Relaxed structures: P-3m1 Li2CeP2(0001) on P63/mmc YSF(0001)

2 cells of Li2CeP2(0001) on 2 of YSF(0001), with [11-20] along [1-210]; the film is strained by −2.7% and −2.7% in the plane and +1.6% along its normal. The learned potential PET-MAD placed the film on the substrate, for up to three pairs of terminations. DFT then relaxed up to 6 Å on each side of the interface, with the rest of the substrate held and the rest of the film rigid, and the same atoms of each slab alone.

The interface (8 Ce, 12 F, 16 Li, 16 P, 12 S and 12 Y atoms), relaxed in r2SCAN+rVV10:
76
Lattice="2.0133 3.4872 0 -6.04 3.4872 0 0 0 64.8" pbc="T T F"
F -4.237 2.468 6.503
F -0.243 0.143 6.575
Y -4.265 4.778 6.878
S 0.027 4.632 9.447
S -4.038 4.656 9.388
Y -1.958 3.451 10.821
Y 1.96 3.517 10.904
S -4.027 2.325 12.306
S 0 2.325 12.306
F 0 0 15.041
F -2.013 1.162 15.041
Y -4.027 2.325 15.041
Y 0 2.325 15.041
F -2.013 3.487 15.041
F -4.027 4.65 15.041
S -4.027 2.325 17.775
S 0 2.325 17.775
Y 0 0 19.218
Y -2.013 3.487 19.218
S -2.013 1.162 20.66
S -4.027 4.65 20.66
F 0 0 23.395
Y -2.013 1.162 23.395
F -4.027 2.325 23.395
F 0 2.325 23.395
F -2.013 3.487 23.395
Y -4.027 4.65 23.395
S -3.945 4.605 26.107
S -2.076 1.201 26.159
Y -0.008 0.007 27.448
Y -1.978 3.469 27.691
S 0.103 2.268 29.003
S -4.134 2.389 29.061
Y -4.123 4.709 30.929
F -2.374 3.697 31.322
F -5.843 3.378 31.407
Li -2.01 3.49 33.04
Li -0.233 0.139 33.176
P -4.179 4.743 33.965
P -2.157 1.25 34.201
Ce -4.175 2.415 35.652
Ce -0.142 2.412 35.715
P -0.128 0.079 37.291
P -2.174 3.585 37.262
Li -2.158 1.251 38.264
Li -4.171 4.738 38.264
Li -0.144 0.088 39.864
Li -2.157 3.575 39.864
P -2.157 1.251 40.85
P -4.171 4.738 40.85
Ce -4.171 2.413 42.434
Ce -0.144 2.413 42.434
P -0.144 0.088 44.017
P -2.158 3.575 44.017
Li -2.158 1.251 45.002
Li -4.171 4.738 45.002
Li -0.144 0.088 46.602
Li -2.157 3.575 46.602
P -2.157 1.251 47.588
P -4.171 4.738 47.588
Ce -4.171 2.413 49.172
Ce -0.144 2.413 49.172
P -0.144 0.088 50.755
P -2.158 3.575 50.755
Li -2.158 1.251 51.741
Li -4.171 4.738 51.741
Li -0.144 0.088 53.34
Li -2.157 3.575 53.34
P -2.157 1.253 54.292
P -4.171 4.74 54.292
Ce -4.17 2.418 55.865
Ce -0.143 2.418 55.865
P -0.142 0.095 57.462
P -2.156 3.582 57.462
Li -2.155 1.258 58.346
Li -4.168 4.746 58.346

The strained slab of P-3m1 Li2CeP2(0001) alone (8 Ce, 16 Li and 16 P atoms), relaxed in r2SCAN+rVV10:
40
Lattice="2.0133 3.4872 0 -6.04 3.4872 0 0 0 38.4" pbc="T T F"
Li -0.134 0.085 6.602
Li -2.148 3.572 6.602
P -2.149 1.247 7.501
P -4.162 4.734 7.501
Ce -4.162 2.408 9.099
Ce -0.135 2.408 9.099
P -0.135 0.082 10.688
P -2.148 3.569 10.688
Li -2.15 1.244 11.664
Li -4.163 4.732 11.664
Li -0.136 0.082 13.263
Li -2.149 3.569 13.263
P -2.149 1.245 14.25
P -4.163 4.732 14.25
Ce -4.163 2.406 15.833
Ce -0.136 2.406 15.833
P -0.136 0.082 17.417
P -2.15 3.569 17.417
Li -2.15 1.244 18.402
Li -4.163 4.732 18.402
Li -0.136 0.082 20.001
Li -2.149 3.569 20.001
P -2.149 1.245 20.988
P -4.163 4.732 20.988
Ce -4.163 2.406 22.572
Ce -0.136 2.406 22.572
P -0.136 0.082 24.155
P -2.15 3.569 24.155
Li -2.15 1.244 25.14
Li -4.163 4.732 25.14
Li -0.136 0.082 26.74
Li -2.149 3.569 26.74
P -2.149 1.247 27.692
P -4.163 4.734 27.692
Ce -4.162 2.412 29.264
Ce -0.135 2.412 29.264
P -0.134 0.088 30.861
P -2.148 3.576 30.861
Li -2.147 1.252 31.745
Li -4.16 4.739 31.745
